Relaxed point defects in In2SeTe (R3m)

Each is one defect in a periodic cell, named by the atoms that it adds and removes. Nearby atoms may have rearranged, and its site needn't be the most stable one. Unless it was free, the lattice is the bulk crystal's, which may come from another functional.

One interstitial Te atom (In24Se12Te13, charge +4), relaxed in r2SCAN+rVV10:
49
Lattice="-8.3421 2.4082 -8.6495 -2.0855 -8.4286 -8.6495 -10.4276 1.2041 8.6495" pbc="T T T"
In -10.602 -6.096 -14.542
Te -8.317 -4.788 -13.382
Te -12.466 -4.815 -12.926
Te -6.342 -6.017 -11.468
Se -14.511 -3.528 -10.03
Se -10.404 -3.622 -9.861
Se -8.399 -0.007 -9.874
Se -4.276 -7.196 -9.657
Se -6.307 -3.714 -9.654
In -16.674 -4.767 -9.117
In -12.537 -4.813 -8.747
In -10.496 -1.213 -8.664
In -8.492 -4.753 -8.393
In -4.131 -4.786 -8.414
In -16.673 -4.692 -6.387
In -12.435 -4.872 -5.943
In -6.456 -1.314 -5.933
In -10.546 -1.214 -5.88
In -14.65 -1.028 -5.933
In -4.193 -4.79 -5.655
In -8.402 -4.738 -5.627
In -12.515 2.409 -5.641
Te -4.264 0.142 -4.805
Te -14.694 -3.615 -4.631
Te -16.727 0.081 -4.45
Te -8.419 -0.029 -4.435
Te -8.382 -7.194 -4.304
Te -10.57 -3.548 -4.323
Te -6.271 -3.521 -4.27
Te -2.098 -3.53 -4.293
Te -12.578 -0.06 -4.329
Se -10.542 -5.961 -1.341
Se -14.621 1.144 -1.347
Se -10.499 1.194 -1.266
Se -12.637 -2.431 -1.193
Se -8.417 -2.391 -1.204
Se -4.202 -2.327 -1.201
Se -6.232 1.263 -0.985
In -10.514 -3.612 -0.073
In -6.279 -3.599 -0.088
In -12.566 -0.006 -0.057
In -16.696 0.098 -0.107
In -18.712 3.571 -0.054
In -8.493 -0.017 -0.011
In -4.2 -0.089 0.244
In -10.501 -3.38 2.731
In -12.407 -0.024 2.743
In -8.336 0.119 2.803
Te -10.465 1.248 4.271

One interstitial Te atom (In24Se12Te13, charge -2), loosely relaxed in r2SCAN+rVV10:
49
Lattice="-8.3421 2.4082 -8.6495 -2.0855 -8.4286 -8.6495 -10.4276 1.2041 8.6495" pbc="T T T"
In -10.502 -6.012 -14.574
Te -8.346 -4.848 -13.161
Te -12.436 -4.73 -12.968
Se -14.68 -3.815 -9.903
Se -10.448 -3.628 -9.933
Se -6.261 -3.581 -9.904
Se -8.386 0.015 -9.831
In -8.413 -4.875 -8.856
In -14.522 -1.303 -8.807
In -2.183 -8.377 -8.707
In -16.724 -4.932 -8.693
In -12.494 -4.839 -8.731
In -10.555 -1.18 -8.72
In -6.223 -7.043 -8.262
In -8.391 -4.941 -6.102
In -4.241 -4.877 -6.033
In -14.501 -1.266 -6.012
In -16.709 -4.892 -5.939
In -12.511 -4.872 -5.94
In -10.525 -1.301 -5.931
In -6.293 -1.201 -5.938
In -12.479 2.187 -5.258
Te -6.366 -3.681 -4.63
Te -2.051 -3.693 -4.56
Te -16.625 -0.048 -4.584
Te -14.627 -3.684 -4.519
Te -10.41 -3.735 -4.481
Te -4.186 -0.052 -4.459
Te -8.426 -0.029 -4.525
Te -8.439 -7.221 -4.407
Te -12.547 -0.352 -4.144
Te -4.197 -2.882 -1.883
Se -6.351 1.24 -1.497
Se -14.424 -5.865 -1.421
Se -8.311 -2.466 -1.263
Se -12.374 -2.378 -1.275
Se -14.616 1.122 -1.261
Se -10.424 -6.108 -1.234
Se -10.414 1.174 -1.242
In -8.216 -0.008 -0.157
In -10.365 -3.683 -0.092
In -14.485 -3.548 -0.147
In -16.724 -0.001 -0.058
In -12.481 -0.011 -0.058
Se -4.096 -1.134 1.026
In -8.29 -0.048 2.623
In -10.391 -3.664 2.658
In -12.535 -0.054 2.713
Te -10.404 1.114 4.113

One interstitial Te atom (In24Se12Te13, charge -4), loosely relaxed in r2SCAN+rVV10:
49
Lattice="-8.3421 2.4082 -8.6495 -2.0855 -8.4286 -8.6495 -10.4276 1.2041 8.6495" pbc="T T T"
In -10.352 -6.034 -14.557
Te -8.237 -4.784 -13.225
Te -12.381 -4.825 -13.034
Se -14.526 -3.691 -10.001
Se -8.326 -7.093 -9.882
Se -3.938 -7.075 -9.835
Se -6.252 -3.673 -9.825
Se -8.123 -0.086 -9.766
Se -10.435 -3.586 -9.714
In -16.576 -4.895 -8.81
In -10.437 -1.101 -8.68
In -12.583 -4.794 -8.594
In -8.35 -4.795 -8.597
In -4.15 -4.781 -8.575
In -15.717 -1.717 -8.292
In -16.493 -4.628 -6.043
In -13.932 -1.539 -5.925
In -6.094 -1.269 -5.892
In -10.444 -1.117 -5.896
In -12.611 -4.826 -5.803
In -8.267 -4.791 -5.831
In -4.042 -4.834 -5.807
Te -1.82 -3.647 -4.591
Te -4.087 0.119 -4.566
Te -8.288 -7.265 -4.534
Te -10.439 -3.592 -4.497
Te -16.373 -0.192 -4.506
Te -8.2 -0.035 -4.508
Te -6.154 -3.625 -4.35
Te -12.268 0.167 -4.222
Te -14.627 -3.836 -4.114
Te -3.435 -2.045 -1.925
Se -8.722 -2.335 -1.577
Se -14.49 1.088 -1.282
Se -10.388 -6.085 -1.241
Se -12.676 -2.278 -1.241
Se -10.28 1.262 -1.144
In -10.568 -3.579 -0.197
In -4.101 0.022 -0.17
In -8.116 -0.263 -0.029
In -16.507 -0.08 0.001
In -12.346 0.073 -0.02
In -18.705 3.556 -0.02
Se -5.934 -1.841 0.802
In -10.092 -3.629 2.541
In -4.064 -0.021 2.645
In -8.303 -0.182 2.735
In -12.383 0.049 2.767
Te -10.305 1.142 4.286

One interstitial Te atom (In24Se12Te13, charge +1, atomic moments summing to 0.6 μB), loosely relaxed in r2SCAN+rVV10:
49
Lattice="-8.3421 2.4082 -8.6495 -2.0855 -8.4286 -8.6495 -10.4276 1.2041 8.6495" pbc="T T T"
In -10.423 -6.029 -14.65
Te -8.436 -4.868 -13.097
Te -12.472 -4.98 -13.017
Se -6.592 -3.706 -10.49
Se -8.475 0.115 -9.938
Se -4.223 -7.198 -9.808
Se -10.435 -3.612 -9.803
Se -14.549 -3.603 -9.703
In -8.273 -4.79 -8.694
In -10.443 -1.184 -8.665
In -12.463 -4.864 -8.592
In -16.667 -4.814 -8.624
In -14.575 -1.175 -8.562
Te -4.885 -3.038 -7.236
In -8.21 -4.777 -5.861
In -10.459 -1.24 -5.902
In -12.437 -4.87 -5.828
In -16.728 -4.812 -5.845
In -14.531 -1.157 -5.805
In -4.191 -4.742 -5.08
In -6.084 -1.476 -5.089
Te -14.564 -3.618 -4.451
Te -16.67 0.034 -4.452
Te -8.335 -0.004 -4.523
Te -8.336 -7.195 -4.385
Te -10.368 -3.613 -4.436
Te -12.451 0.012 -4.357
Te -3.979 0.081 -4.265
Te -1.912 -3.506 -4.139
Te -6.498 -3.849 -3.744
Se -12.32 -2.284 -1.339
Se -14.377 1.331 -1.318
Se -10.377 -5.968 -1.2
Se -4.201 -2.371 -1.162
Se -10.361 1.22 -1.208
Se -6.282 1.187 -1.172
In -14.693 -3.385 -1.002
Se -8.354 -2.377 -1.034
In -16.648 -0.038 -0.624
In -12.481 -7.161 -0.085
In -12.453 0.044 0.034
In -10.451 -3.61 0.074
In -4.232 0.019 0.059
In -8.352 0.055 0.075
In -12.417 -0.008 2.829
In -4.208 -0.005 2.825
In -8.348 0.08 2.832
In -10.483 -3.618 2.852
Te -10.381 1.237 4.363

One interstitial Te atom (In24Se12Te13, charge +3, atomic moments summing to 0.6 μB), relaxed in r2SCAN+rVV10:
49
Lattice="-8.3421 2.4082 -8.6495 -2.0855 -8.4286 -8.6495 -10.4276 1.2041 8.6495" pbc="T T T"
In -10.568 -6.112 -14.532
Te -8.439 -4.637 -13.427
Te -12.472 -4.831 -12.928
Te -6.378 -5.987 -11.419
Se -14.527 -3.544 -10.001
Se -8.356 -0.058 -9.895
Se -10.395 -3.639 -9.842
Se -4.127 -7.306 -9.664
Se -6.266 -3.757 -9.604
In -16.701 -4.76 -9.068
In -12.539 -4.815 -8.729
In -10.443 -1.225 -8.651
In -4.067 -4.895 -8.448
In -8.475 -4.778 -8.384
In -16.817 -4.623 -6.344
In -12.483 -4.841 -5.924
In -6.452 -1.303 -5.893
In -10.511 -1.188 -5.863
In -14.669 -1.031 -5.931
In -4.17 -4.823 -5.689
In -12.518 2.428 -5.662
In -8.41 -4.75 -5.622
Te -4.302 0.202 -4.757
Te -14.758 -3.601 -4.639
Te -16.774 0.073 -4.487
Te -12.586 -0.043 -4.353
Te -8.405 -0.027 -4.369
Te -8.396 -7.208 -4.308
Te -6.252 -3.556 -4.292
Te -10.573 -3.547 -4.33
Te -2.121 -3.477 -4.338
Se -10.553 -5.971 -1.336
Se -12.666 -2.413 -1.253
Se -14.638 1.156 -1.337
Se -10.488 1.193 -1.254
Se -8.367 -2.38 -1.246
Se -4.164 -2.36 -1.182
Se -6.178 1.232 -0.952
In -10.514 -3.568 -0.156
In -6.265 -3.602 -0.079
In -12.579 -0.008 -0.073
In -16.682 0.073 -0.064
In -8.472 -0.031 -0.012
In -18.678 3.5 0.004
In -4.091 -0.095 0.229
In -10.559 -3.31 2.615
In -12.463 0.041 2.726
In -8.355 0.117 2.798
Te -10.481 1.256 4.26

One interstitial Te atom (In24Se12Te13, charge -1, atomic moments summing to 0.6 μB), loosely relaxed in r2SCAN+rVV10:
49
Lattice="-8.3421 2.4082 -8.6495 -2.0855 -8.4286 -8.6495 -10.4276 1.2041 8.6495" pbc="T T T"
In -10.484 -6.014 -14.555
Te -8.328 -4.831 -13.175
Te -12.417 -4.727 -12.952
Se -14.684 -3.819 -9.919
Se -10.436 -3.625 -9.884
Se -6.266 -3.589 -9.905
Se -8.388 0.01 -9.839
In -8.401 -4.842 -8.813
In -14.548 -1.338 -8.796
In -2.166 -8.408 -8.684
In -6.262 -7.238 -8.692
In -16.735 -4.927 -8.704
In -12.513 -4.862 -8.732
In -10.54 -1.171 -8.695
In -6.299 -1.202 -8.702
In -8.357 -4.953 -6.049
In -14.508 -1.278 -5.994
In -16.697 -4.89 -5.95
In -12.515 -4.877 -5.95
In -4.18 -4.828 -5.936
In -10.5 -1.273 -5.905
In -6.285 -1.212 -5.93
In -12.476 2.233 -5.25
Te -6.349 -3.672 -4.579
Te -16.624 -0.053 -4.569
Te -14.618 -3.69 -4.516
Te -10.401 -3.724 -4.515
Te -2.011 -3.664 -4.538
Te -4.171 -0.053 -4.473
Te -8.396 -0.024 -4.5
Te -8.446 -7.226 -4.373
Te -12.538 -0.324 -4.16
Te -4.2 -2.884 -1.84
Se -6.416 1.287 -1.553
Se -14.393 -5.837 -1.436
Se -8.323 -2.48 -1.277
Se -12.451 -2.396 -1.252
Se -14.627 1.123 -1.264
Se -10.405 1.155 -1.254
Se -10.451 -6.103 -1.237
In -10.395 -3.673 -0.107
In -14.54 -3.538 -0.072
In -12.49 -0.008 -0.067
In -8.239 -0.046 -0.145
Se -4.152 -1.09 1.021
In -10.375 -3.653 2.643
In -8.276 -0.058 2.638
In -12.511 -0.037 2.704
Te -10.389 1.121 4.116

One interstitial Se atom (In24Se13Te12, charge +2), relaxed in r2SCAN+rVV10:
49
Lattice="-8.3421 2.4082 -8.6495 -2.0855 -8.4286 -8.6495 -10.4276 1.2041 8.6495" pbc="T T T"
In -10.361 -5.995 -14.653
Te -12.498 -4.858 -13.213
Te -8.41 -4.842 -13.056
Se -6.491 -3.758 -10.35
Se -10.438 -3.645 -9.826
Se -8.314 -0.02 -9.775
Se -4.203 -7.192 -9.737
Se -14.562 -3.625 -9.746
In -8.332 -4.832 -8.66
In -12.486 -4.879 -8.604
In -16.685 -4.772 -8.611
In -14.555 -1.191 -8.587
In -10.46 -1.249 -8.646
Se -4.877 -2.807 -7.209
In -10.481 -1.239 -5.889
In -12.477 -4.875 -5.831
In -16.715 -4.781 -5.834
In -8.286 -4.802 -5.84
In -14.522 -1.172 -5.821
In -4.272 -4.594 -5.155
In -6.103 -1.404 -5.126
Te -16.667 0.018 -4.464
Te -8.364 0.035 -4.533
Te -8.343 -7.222 -4.389
Te -14.57 -3.61 -4.438
Te -10.414 -3.611 -4.424
Te -1.93 -3.503 -4.266
Te -12.46 0.023 -4.347
Te -3.978 0.094 -4.272
Te -6.537 -3.785 -3.807
Se -10.358 -5.973 -1.27
Se -12.394 -2.321 -1.261
Se -10.381 1.223 -1.258
Se -4.16 -2.406 -1.211
Se -6.286 1.191 -1.196
Se -14.458 1.278 -1.241
Se -8.33 -2.379 -1.082
In -14.677 -3.411 -0.609
In -16.545 -0.172 -0.648
In -12.41 -7.169 -0.083
In -10.408 -3.63 0.032
In -12.423 0.041 0.034
In -4.248 -0.032 0.023
In -8.369 0.052 0.045
In -10.439 -3.644 2.808
In -4.252 -0.038 2.779
In -12.407 0.054 2.808
In -8.365 0.064 2.817
Te -10.381 1.229 4.377

One interstitial Se atom (In24Se13Te12, charge -2), loosely relaxed in r2SCAN+rVV10:
49
Lattice="-8.3421 2.4082 -8.6495 -2.0855 -8.4286 -8.6495 -10.4276 1.2041 8.6495" pbc="T T T"
In -10.466 -6.053 -14.614
Te -12.616 -4.868 -13.232
Te -8.4 -4.771 -13.149
Se -10.429 -3.729 -10.08
Se -14.619 -3.587 -9.931
Se -6.237 -3.641 -9.904
Se -4.219 -7.317 -9.831
In -8.406 -4.98 -8.893
In -12.472 -4.767 -8.808
In -4.212 -4.885 -8.703
In -16.695 -4.724 -8.697
In -8.366 2.244 -8.74
In -9.202 -1.913 -8.226
Se -11.242 -0.385 -7.667
In -8.452 -4.663 -6.149
In -14.582 -1.087 -6.056
In -12.556 -4.753 -6.028
In -6.309 -1.175 -5.982
In -4.223 -4.81 -5.927
In -16.719 -4.73 -5.938
In -10.626 -0.967 -5.275
Te -6.381 -3.605 -4.584
Te -14.604 -3.505 -4.563
Te -16.738 0.032 -4.557
Te -8.447 -7.052 -4.514
Te -10.5 -3.624 -4.465
Te -4.192 0.083 -4.512
Te -2.19 -3.582 -4.403
Te -8.246 0.077 -4.333
Te -12.876 0.203 -4.173
Se -4.675 -2.211 -1.808
Se -6.289 1.097 -1.37
Se -18.519 1.225 -1.444
Se -10.486 -6 -1.212
Se -12.594 -2.417 -1.248
Se -8.518 -2.423 -1.231
Se -10.459 1.18 -1.245
Se -14.494 1.294 -1.2
In -6.211 -3.504 -0.212
In -4.244 -0.263 -0.135
In -16.578 0.031 -0.105
In -8.346 -0.012 -0.092
In -10.537 -3.616 -0.019
In -12.501 -0.016 -0.024
In -10.547 -3.548 2.745
In -12.564 0.005 2.747
In -4.373 0.014 2.651
In -8.366 0.07 2.697
Te -10.477 1.28 4.121

One interstitial Se atom (In24Se13Te12, charge -4), loosely relaxed in r2SCAN+rVV10:
49
Lattice="-8.3421 2.4082 -8.6495 -2.0855 -8.4286 -8.6495 -10.4276 1.2041 8.6495" pbc="T T T"
In -10.45 -6.04 -14.531
Te -8.283 -4.823 -13.164
Te -12.6 -4.842 -13.137
Se -15.218 -3.272 -10.317
Se -10.046 -3.634 -10.243
Se -8.156 0.01 -9.986
Se -4.299 -7.342 -9.773
Se -6.157 -3.623 -9.818
In -12.557 -4.122 -9.042
In -8.363 -5.072 -8.883
In -16.778 -4.652 -8.789
In -8.462 2.25 -8.654
In -4.182 -4.893 -8.649
In -9.186 -1.993 -8.196
Se -11.424 -0.764 -7.589
In -11.913 -5.089 -6.318
In -8.562 -4.565 -6.159
In -14.432 -1.167 -6.208
In -16.597 -4.728 -6.041
In -6.311 -1.14 -5.988
In -4.175 -4.804 -5.884
In -10.635 -1.129 -5.195
Te -14.265 -3.679 -4.938
Te -8.452 -7.076 -4.585
Te -6.362 -3.579 -4.644
Te -16.631 -0.108 -4.558
Te -4.178 0.115 -4.545
Te -2.147 -3.568 -4.381
Te -8.273 0.061 -4.326
Te -10.415 -3.663 -4.17
Te -12.873 0.151 -4.16
Se -4.655 -2.277 -1.772
Se -6.358 0.967 -1.256
Se -10.681 -5.986 -1.153
Se -12.621 -2.375 -1.19
Se -8.704 -2.249 -1.217
Se -14.503 1.315 -1.218
Se -10.522 1.334 -1.235
In -6.476 -3.447 -0.338
In -4.274 -0.372 -0.061
In -16.55 0.06 -0.091
In -10.59 -3.59 0.02
In -12.465 0.086 -0.011
In -8.556 0.134 0.023
In -4.329 -0.032 2.719
In -10.504 -3.565 2.79
In -12.488 0.044 2.778
In -8.438 -0.007 2.794
Te -10.471 1.185 4.321

One interstitial Se atom (In24Se13Te12, charge -1, atomic moments summing to 0.6 μB), loosely relaxed in r2SCAN+rVV10:
49
Lattice="-8.3421 2.4082 -8.6495 -2.0855 -8.4286 -8.6495 -10.4276 1.2041 8.6495" pbc="T T T"
In -10.452 -6.048 -14.594
Te -12.596 -4.854 -13.216
Te -8.369 -4.781 -13.162
Se -10.439 -3.808 -10.176
Se -14.628 -3.568 -9.931
Se -6.234 -3.62 -9.923
Se -4.228 -7.295 -9.842
In -8.374 -4.867 -8.821
In -12.506 -4.753 -8.794
In -4.202 -4.869 -8.709
In -16.702 -4.73 -8.712
In -9.423 -1.788 -8.705
In -8.37 2.316 -8.726
Se -11.305 -0.562 -7.574
In -8.418 -4.725 -6.053
In -16.693 -4.736 -5.957
In -12.521 -4.745 -6.011
In -14.586 -1.103 -6.04
In -4.213 -4.809 -5.933
In -6.303 -1.178 -5.94
In -10.574 -1.057 -5.192
Te -14.589 -3.523 -4.561
Te -8.419 -7.118 -4.537
Te -6.345 -3.608 -4.545
Te -16.731 0.029 -4.541
Te -4.189 0.074 -4.534
Te -10.465 -3.693 -4.394
Te -2.172 -3.581 -4.428
Te -8.232 0.086 -4.307
Te -12.837 0.158 -4.158
Se -4.648 -2.178 -1.737
Se -18.519 1.282 -1.49
Se -12.588 -2.415 -1.261
Se -10.481 1.212 -1.259
Se -6.293 1.195 -1.278
Se -10.489 -5.999 -1.227
Se -8.519 -2.395 -1.249
Se -14.56 1.264 -1.189
In -6.241 -3.484 -0.196
In -4.262 -0.199 -0.115
In -16.627 0.01 -0.076
In -8.376 0.011 -0.094
In -10.528 -3.604 -0.03
In -12.516 -0.014 -0.045
In -10.521 -3.557 2.736
In -12.545 0.005 2.725
In -8.389 0.043 2.688
In -4.306 -0.047 2.676
Te -10.475 1.277 4.12

One interstitial Se atom (In24Se13Te12, charge -3, atomic moments summing to 0.6 μB), loosely relaxed in r2SCAN+rVV10:
49
Lattice="-8.3421 2.4082 -8.6495 -2.0855 -8.4286 -8.6495 -10.4276 1.2041 8.6495" pbc="T T T"
In -10.442 -6.009 -14.61
Te -12.587 -4.834 -13.201
Te -8.359 -4.77 -13.136
Se -10.313 -3.738 -10.123
Se -8.207 0.018 -10.006
Se -14.613 -3.58 -9.934
Se -6.238 -3.642 -9.915
Se -4.246 -7.306 -9.843
In -8.35 -5.066 -8.919
In -12.408 -4.69 -8.84
In -4.244 -4.888 -8.708
In -16.68 -4.716 -8.701
In -8.382 2.3 -8.745
In -9.211 -1.97 -8.184
Se -11.509 -0.858 -7.606
In -8.472 -4.55 -6.199
In -14.553 -0.983 -6.106
In -12.462 -4.705 -6.049
In -6.293 -1.129 -5.993
In -4.193 -4.79 -5.93
In -16.692 -4.731 -5.948
In -10.678 -1.08 -5.22
Te -8.406 -7.027 -4.61
Te -6.365 -3.582 -4.608
Te -14.562 -3.449 -4.648
Te -16.726 0.062 -4.492
Te -4.186 0.107 -4.474
Te -2.161 -3.559 -4.398
Te -8.303 0.077 -4.382
Te -10.466 -3.69 -4.324
Te -12.849 0.241 -4.126
Se -4.609 -2.244 -1.8
Se -6.305 0.997 -1.368
Se -8.588 -2.402 -1.289
Se -10.482 -5.988 -1.2
Se -12.6 -2.408 -1.216
Se -10.471 1.218 -1.225
Se -14.523 1.321 -1.219
In -6.293 -3.482 -0.27
In -4.232 -0.306 -0.132
In -16.612 0.036 -0.13
In -8.401 -0.033 -0.089
In -10.541 -3.607 0.001
In -12.524 0.02 -0.03
In -12.579 0.031 2.745
In -4.305 -0.006 2.656
In -8.369 0.06 2.699
In -10.501 -3.53 2.774
Te -10.481 1.302 4.1

In in place of one Te atom (In25Se12Te11, charge +1), relaxed in r2SCAN+rVV10:
48
Lattice="-8.3421 2.4082 -8.6495 -2.0855 -8.4286 -8.6495 -10.4276 1.2041 8.6495" pbc="T T T"
In -9.926 -5.718 -14.765
Te -12.211 -4.823 -13.159
In -8.727 -5.227 -11.673
Se -4.21 -7.228 -9.919
Se -14.539 -3.599 -9.864
Se -8.335 -0.039 -9.924
Se -6.382 -3.705 -9.785
Se -10.374 -3.627 -9.602
In -16.728 -4.799 -8.867
In -4.21 -4.864 -8.664
In -6.294 -1.238 -8.68
In -12.554 -4.865 -8.578
In -10.385 -1.106 -8.575
In -8.313 -4.786 -8.259
In -17.01 -4.672 -6.082
In -18.802 -1.612 -6.056
In -4.216 -4.808 -5.879
In -6.246 -1.254 -5.894
In -14.576 -1.185 -5.871
In -12.574 -4.811 -5.795
In -10.343 -1.038 -5.783
In -12.352 2.388 -5.778
In -8.352 -4.812 -5.518
Te -1.987 -3.742 -4.546
Te -14.834 -3.644 -4.525
Te -16.839 -0.247 -4.474
Te -4.213 0.133 -4.546
Te -8.151 0.288 -4.507
Te -8.291 -7.35 -4.355
Te -6.178 -3.564 -4.278
Te -10.508 -3.487 -4.349
Te -12.522 -0.012 -4.337
Se -10.403 -6.008 -1.507
Se -12.594 -2.414 -1.217
Se -8.32 -2.366 -1.246
Se -4.122 -2.396 -1.196
Se -14.629 1.136 -1.23
Se -10.427 1.189 -1.174
Se -6.261 1.208 -0.831
In -12.45 -7.198 -0.218
In -10.428 -3.668 -0.196
In -6.234 -3.586 -0.015
In -12.534 -0.021 -0.007
In -8.443 -0.07 0.121
In -4.038 -0.059 0.094
In -12.47 0.005 2.779
In -8.385 -0.116 2.902
Te -10.44 1.199 4.306

In in place of one Te atom (In25Se12Te11, charge +3), relaxed in r2SCAN+rVV10:
48
Lattice="-8.3421 2.4082 -8.6495 -2.0855 -8.4286 -8.6495 -10.4276 1.2041 8.6495" pbc="T T T"
In -10.173 -5.831 -14.664
Te -12.345 -4.808 -13.121
In -8.397 -4.846 -11.735
Se -4.165 -7.217 -9.87
Se -14.569 -3.592 -9.863
Se -8.326 0.006 -9.872
Se -6.39 -3.687 -9.77
Se -8.343 -7.101 -9.704
Se -10.319 -3.655 -9.704
In -16.715 -4.804 -8.842
In -4.175 -4.835 -8.654
In -6.269 -1.207 -8.665
In -12.536 -4.86 -8.65
In -10.407 -1.146 -8.632
In -8.335 -4.811 -8.261
In -16.877 -4.721 -6.015
In -18.815 -1.578 -5.991
In -4.226 -4.785 -5.855
In -14.592 -1.201 -5.86
In -6.249 -1.248 -5.867
In -12.557 -4.804 -5.848
In -10.398 -1.118 -5.82
In -8.362 -4.82 -5.512
Te -2.009 -3.728 -4.502
Te -14.76 -3.643 -4.47
Te -16.832 -0.175 -4.499
Te -4.199 0.095 -4.501
Te -8.235 0.182 -4.49
Te -12.529 0.007 -4.388
Te -8.333 -7.342 -4.327
Te -6.203 -3.562 -4.271
Te -10.529 -3.522 -4.346
Se -10.4 -6.007 -1.43
Se -12.552 -2.405 -1.22
Se -8.329 -2.385 -1.227
Se -4.147 -2.387 -1.202
Se -14.607 1.164 -1.222
Se -10.432 1.193 -1.217
In -12.43 -7.18 -0.195
In -10.43 -3.65 -0.168
In -6.235 -3.589 0
In -12.515 -0.014 -0.009
In -8.386 -0.009 0.005
In -4.117 -0.01 0.019
In -8.346 -0.067 2.811
In -12.472 -0.009 2.778
In -4.106 0.006 2.827
Te -10.414 1.205 4.232

In in place of one Te atom (In25Se12Te11, charge -1), relaxed in r2SCAN+rVV10:
48
Lattice="-8.3421 2.4082 -8.6495 -2.0855 -8.4286 -8.6495 -10.4276 1.2041 8.6495" pbc="T T T"
In -10.256 -5.484 -14.507
Te -12.602 -4.765 -13.017
In -8.348 -5.226 -12.005
Se -4.237 -7.205 -9.9
Se -14.529 -3.602 -9.874
Se -8.363 -0.012 -9.916
Se -10.358 -3.661 -9.777
Se -6.331 -3.692 -9.789
In -16.677 -4.834 -8.687
In -14.578 -1.213 -8.651
In -10.393 -1.184 -8.658
In -12.507 -4.859 -8.65
In -4.187 -4.865 -8.612
In -8.343 -4.822 -8.403
In -18.726 -1.963 -5.96
In -12.42 -4.846 -5.864
In -16.83 -4.351 -5.912
In -14.557 -1.207 -5.852
In -10.355 -1.092 -5.863
In -6.272 -1.093 -5.938
In -4.188 -4.778 -5.82
In -8.293 -4.81 -5.641
Te -4.224 0.248 -4.574
Te -8.268 0.313 -4.553
Te -1.938 -3.765 -4.52
Te -14.503 -3.64 -4.459
Te -8.396 -7.33 -4.408
Te -10.407 -3.508 -4.376
Te -6.198 -3.445 -4.369
Te -16.802 -0.266 -4.448
Te -12.491 0.011 -4.398
Se -10.427 -6.08 -1.352
Se -14.609 1.147 -1.251
Se -12.556 -2.435 -1.162
Se -8.336 -2.439 -1.227
Se -4.145 -2.412 -1.217
Se -10.45 1.143 -1.159
Se -6.32 1.17 -0.944
In -16.717 -0.002 -0.069
In -12.516 -7.209 -0.003
In -10.427 -3.724 -0.041
In -12.573 -0.035 0.032
In -4.105 -0.045 0.028
In -8.447 -0.126 0.103
In -12.528 -0.019 2.823
In -4.154 -0.004 2.795
In -8.447 -0.188 2.886
Te -10.455 1.192 4.281

In in place of one Te atom (In25Se12Te11, charge -3), loosely relaxed in r2SCAN+rVV10:
48
Lattice="-8.3421 2.4082 -8.6495 -2.0855 -8.4286 -8.6495 -10.4276 1.2041 8.6495" pbc="T T T"
In -10.381 -6 -17.183
In -9.931 -5.755 -14.369
Te -12.48 -4.863 -13.083
In -8.282 -4.786 -12.18
Se -14.554 -3.584 -9.89
Se -8.326 -0.012 -9.88
Se -4.182 -7.197 -9.844
Se -10.416 -3.614 -9.832
Se -6.264 -3.645 -9.773
In -12.535 -4.819 -8.671
In -10.394 -1.168 -8.666
In -16.694 -4.801 -8.593
In -8.36 -4.813 -8.571
In -12.524 -4.814 -5.889
In -14.65 -1.237 -5.881
In -10.378 -1.189 -5.885
In -8.335 -4.804 -5.8
In -4.077 -4.85 -5.81
In -17.17 -4.593 -5.806
In -6.25 -1.156 -5.841
In -18.771 -1.696 -5.741
Te -8.373 -7.253 -4.455
Te -14.671 -3.68 -4.542
Te -12.525 -0.025 -4.485
Te -8.357 0.048 -4.457
Te -4.154 0.047 -4.458
Te -10.448 -3.603 -4.414
Te -6.218 -3.607 -4.439
Te -2.025 -3.601 -4.4
Te -16.714 -0.029 -4.444
Se -12.567 -2.395 -1.25
Se -8.29 -2.419 -1.29
Se -10.438 -5.959 -1.221
Se -4.156 -2.385 -1.189
Se -14.622 1.171 -1.242
Se -10.465 1.172 -1.183
Se -6.286 1.211 -1.129
In -14.549 -3.624 0.044
In -6.257 -3.612 -0.018
In -8.382 -0.084 -0.015
In -16.679 0.02 0.012
In -12.581 -0.037 -0.006
In -4.138 0.016 0.009
In -10.422 -3.545 0.103
In -8.382 -0.076 2.765
In -12.551 -0.033 2.779
In -4.128 0.019 2.785
Te -10.439 1.196 4.192

In in place of one Te atom (In25Se12Te11, charge +2, atomic moments summing to 0.6 μB), relaxed in r2SCAN+rVV10:
48
Lattice="-8.3421 2.4082 -8.6495 -2.0855 -8.4286 -8.6495 -10.4276 1.2041 8.6495" pbc="T T T"
In -9.982 -5.742 -14.671
Te -12.279 -4.832 -13.144
In -8.383 -4.855 -11.698
Se -4.18 -7.211 -9.885
Se -14.557 -3.593 -9.884
Se -8.327 -0.009 -9.899
Se -6.372 -3.678 -9.717
Se -10.349 -3.638 -9.657
In -16.725 -4.797 -8.881
In -12.552 -4.86 -8.627
In -4.168 -4.849 -8.634
In -6.282 -1.19 -8.645
In -10.395 -1.122 -8.611
In -8.343 -4.81 -8.251
In -16.933 -4.735 -6.071
In -18.845 -1.599 -6.053
In -14.595 -1.196 -5.886
In -6.265 -1.243 -5.856
In -12.571 -4.805 -5.833
In -4.221 -4.803 -5.845
In -10.359 -1.069 -5.807
In -12.408 2.409 -5.816
In -8.372 -4.828 -5.508
Te -1.997 -3.736 -4.508
Te -14.81 -3.647 -4.509
Te -16.859 -0.228 -4.512
Te -4.207 0.109 -4.506
Te -8.204 0.243 -4.478
Te -10.529 -3.502 -4.354
Te -12.535 -0.003 -4.388
Te -8.326 -7.357 -4.34
Te -6.204 -3.569 -4.275
Se -10.42 -6.012 -1.466
Se -8.323 -2.371 -1.259
Se -12.58 -2.401 -1.228
Se -4.134 -2.381 -1.206
Se -14.62 1.149 -1.228
Se -10.442 1.189 -1.196
Se -6.266 1.293 -0.996
In -12.449 -7.193 -0.167
In -10.431 -3.649 -0.205
In -6.237 -3.584 -0.028
In -12.531 -0.018 -0.004
In -8.401 -0.029 0.035
In -4.098 -0.01 0.038
In -8.368 -0.101 2.834
In -12.481 -0.007 2.784
Te -10.425 1.201 4.253
